Relaxed structures: P63mc InN(11-20) on C2/m Ga2O3(100)

1 cell of InN(11-20) on 2 of Ga2O3(100), with [0001] along [001]; the film is strained by +1.5% and −0.9% in the plane and −0.1% along its normal. The learned potential PET-MAD placed the film on the substrate, for up to three pairs of terminations. DFT then relaxed up to 6 Å on each side of the interface, with the rest of the substrate held and the rest of the film rigid, and the same atoms of each slab alone.

The interface (32 Ga, 26 In, 26 N and 48 O atoms), relaxed in r2SCAN+rVV10:
132
Lattice="0 5.807 0 -6.0793 0 0 0 0 60.48" pbc="T T F"
O -4.562 1.219 7.633
O -1.522 1.219 7.633
O -4.56 4.522 7.652
O -1.52 4.522 7.652
Ga -3.042 5.777 7.91
Ga -0.002 5.777 7.91
Ga -4.56 2.866 8.511
Ga -1.52 2.866 8.511
O -3.04 2.854 9.573
O 0 2.854 9.573
O -3.04 5.8 9.801
O 0 5.8 9.801
Ga -4.559 5.769 10.816
Ga -1.52 5.769 10.816
Ga -3.042 2.958 11.522
Ga -0.002 2.958 11.522
O -4.561 1.573 11.726
O -1.521 1.573 11.726
O -4.561 4.153 11.657
O -1.522 4.153 11.657
O -3.04 2.749 13.545
O 0 2.749 13.545
O -3.04 0.141 13.633
O 0 0.141 13.633
Ga -4.559 1.353 13.713
Ga -1.52 1.353 13.713
Ga -3.04 4.341 14.521
Ga 0 4.341 14.521
O -4.559 1.485 15.644
O -1.52 1.485 15.644
O -4.559 4.299 15.56
O -1.52 4.299 15.56
Ga -3.04 1.442 16.682
Ga 0 1.442 16.682
Ga -4.559 4.431 17.49
Ga -1.52 4.431 17.49
O -3.04 5.643 17.57
O 0 5.643 17.57
O -3.04 3.035 17.658
O 0 3.035 17.658
O -4.559 4.206 19.487
O -1.52 4.206 19.487
O -4.559 1.599 19.575
O -1.52 1.599 19.575
Ga -3.04 2.811 19.655
Ga 0 2.811 19.655
Ga -4.559 5.799 20.462
Ga -1.52 5.799 20.462
O -3.04 5.756 21.501
O 0 5.756 21.501
O -3.04 2.943 21.585
O 0 2.943 21.585
Ga -4.559 2.9 22.624
Ga -1.52 2.9 22.624
Ga -3.04 0.081 23.431
Ga 0 0.081 23.431
O -4.559 1.293 23.511
O -1.52 1.293 23.511
O -4.559 4.492 23.599
O -1.52 4.492 23.599
O -3.033 5.67 25.427
O -0.014 5.661 25.417
O -3.029 3.07 25.509
O -0.025 3.075 25.492
Ga -4.565 4.258 25.59
Ga -1.529 4.287 25.608
Ga -0.055 1.461 26.345
Ga -2.995 1.462 26.386
O -4.579 1.443 27.299
O -1.509 1.419 27.464
O -4.58 4.364 27.514
O -1.539 4.411 27.564
Ga -3.081 4.351 28.58
Ga -0.001 4.396 28.58
Ga -4.611 1.554 29.138
O -3.054 2.693 29.392
O -5.998 0.204 29.489
O -3.157 0.184 29.481
Ga -1.494 1.384 29.51
O -0.009 2.798 29.541
N -1.63 1.3 31.555
In -3.533 0.375 31.783
In -1.797 3.355 31.835
N -3.687 4.152 31.768
In -0.611 0.524 33.304
N -4.684 1.251 33.372
In -4.715 3.411 33.416
N -0.635 4.174 33.414
N -1.642 1.242 35.104
In -3.683 0.512 35.164
In -1.672 3.422 35.173
N -3.693 4.152 35.19
In -0.665 0.522 36.917
N -4.709 1.247 36.917
In -4.707 3.426 36.917
N -0.659 4.151 36.917
In -3.704 0.522 38.686
N -1.669 1.247 38.686
In -1.667 3.426 38.686
N -3.698 4.151 38.686
In -0.665 0.522 40.455
N -4.709 1.247 40.455
In -4.707 3.426 40.455
N -0.659 4.151 40.455
In -3.704 0.522 42.224
N -1.669 1.247 42.224
In -1.667 3.426 42.225
N -3.698 4.151 42.225
In -0.665 0.522 43.994
N -4.709 1.247 43.993
In -4.707 3.426 43.994
N -0.659 4.151 43.994
In -3.704 0.522 45.763
N -1.669 1.247 45.763
In -1.667 3.426 45.763
N -3.698 4.151 45.763
In -0.665 0.522 47.532
N -4.709 1.247 47.532
In -4.707 3.426 47.532
N -0.659 4.151 47.532
In -3.691 0.511 49.27
N -1.658 1.238 49.31
In -1.679 3.415 49.269
N -3.712 4.141 49.309
In -0.633 0.516 51.106
N -4.699 1.247 51.065
In -4.739 3.419 51.105
N -0.673 4.151 51.064
In -3.495 0.373 52.601
In -1.878 3.278 52.602
N -1.63 1.252 52.85
N -3.744 4.154 52.851

The strained slab of P63mc InN(11-20) alone (26 In and 26 N atoms), relaxed in r2SCAN+rVV10:
52
Lattice="0 5.807 0 -6.0793 0 0 0 0 34.56" pbc="T T F"
N -1.688 1.237 6.654
N -3.793 4.141 6.654
In -3.565 0.371 6.881
In -1.916 3.274 6.882
In -0.693 0.511 8.401
N -4.758 1.244 8.44
In -4.788 3.415 8.401
N -0.724 4.148 8.44
In -3.748 0.508 10.225
N -1.713 1.236 10.203
In -1.733 3.412 10.226
N -3.768 4.139 10.203
In -0.72 0.518 11.973
N -4.765 1.243 11.973
In -4.762 3.421 11.973
N -0.714 4.147 11.973
In -3.76 0.518 13.742
N -1.725 1.243 13.742
In -1.722 3.421 13.742
N -3.754 4.147 13.743
In -0.72 0.518 15.511
N -4.765 1.243 15.511
In -4.762 3.421 15.512
N -0.714 4.147 15.512
In -3.76 0.518 17.281
N -1.725 1.243 17.281
In -1.722 3.421 17.281
N -3.754 4.147 17.281
In -0.72 0.518 19.05
N -4.765 1.243 19.05
In -4.762 3.421 19.05
N -0.714 4.147 19.05
In -3.76 0.518 20.819
N -1.725 1.243 20.819
In -1.722 3.421 20.819
N -3.754 4.147 20.819
In -0.72 0.518 22.588
N -4.765 1.243 22.588
In -4.762 3.421 22.588
N -0.714 4.147 22.588
In -3.747 0.507 24.326
In -1.734 3.41 24.325
N -1.714 1.234 24.366
N -3.768 4.136 24.366
N -4.754 1.242 26.121
N -0.729 4.146 26.121
In -0.688 0.512 26.162
In -4.794 3.414 26.161
In -3.55 0.369 27.658
In -1.933 3.274 27.658
N -1.685 1.248 27.906
N -3.8 4.149 27.907
